Relaxed crystal structures

LaNiAs (P63/mmc), relaxed in r2SCAN:
{"group": "P6_3/mmc", "cell": {"a": 4.161, "c": 16.459}, "sites": [["La", "2a", 0, 0, 0], ["La", "2b", 0, 0, 0.25], ["Ni", "4f", "1/3", "2/3", 0.1259], ["As", "4f", "1/3", "2/3", 0.6242]]}

CePdAs (P63/mmc), relaxed in r2SCAN:
{"group": "P6_3/mmc", "cell": {"a": 4.382, "c": 7.859}, "sites": [["Ce", "2a", 0, 0, 0], ["Pd", "2c", "1/3", "2/3", 0.25], ["As", "2d", "1/3", "2/3", 0.75]]}

ScPtP (P-6m2), relaxed in r2SCAN:
{"group": "P-6m2", "cell": {"a": 4.019, "c": 3.637}, "sites": [["Sc", "1a", 0, 0, 0], ["Pt", "1d", "1/3", "2/3", 0.5], ["P", "1f", "2/3", "1/3", 0.5]]}

LuPtP (Pnma), relaxed in r2SCAN:
{"group": "Pnma", "cell": {"a": 7.002, "b": 3.934, "c": 7.52}, "sites": [["Lu", "4c", 0.0304, 0.25, 0.1897], ["Pt", "4c", 0.1765, 0.25, 0.5595], ["P", "4c", 0.2438, 0.25, 0.8764]]}
